Relaxed structures from a DFT study of the gas-phase ligand exchange Al(CH3CH(CH3)O)(CH3)2 + SiH2Cl2 → Al(CH3CH(CH3)O)(CH3)Cl + SiH2ClCH3

They can include metastable forms and fragments. Learned potentials proposed many of the starting structures.

The products' complex (1 Al, 5 C, 2 Cl, 15 H, 1 O and 1 Si atoms, singlet), relaxed in ωB97X-D3(BJ):
25
pbc="F F F"
Al -0.91 1.408 -0.311
C -0.297 -0.746 2.767
H 0.193 -1.631 3.208
H -0.672 -0.116 3.588
H 0.443 -0.174 2.195
C -1.844 2.191 -1.815
H -2.586 2.937 -1.488
H -1.137 2.71 -2.485
H -2.368 1.427 -2.413
C 1.66 -1.741 -0.511
H 1.271 -2.247 0.387
H 1.193 -2.205 -1.394
H 2.747 -1.909 -0.557
C 1.337 -0.252 -0.469
H 1.806 0.185 0.435
C 1.881 0.492 -1.686
H 2.973 0.38 -1.769
H 1.663 1.572 -1.613
H 1.415 0.105 -2.607
O -0.069 -0.091 -0.382
Cl -0.059 2.723 1.135
Si -1.706 -1.307 1.713
H -2.782 -1.89 2.551
H -1.416 -2.21 0.59
Cl -2.736 0.387 0.932
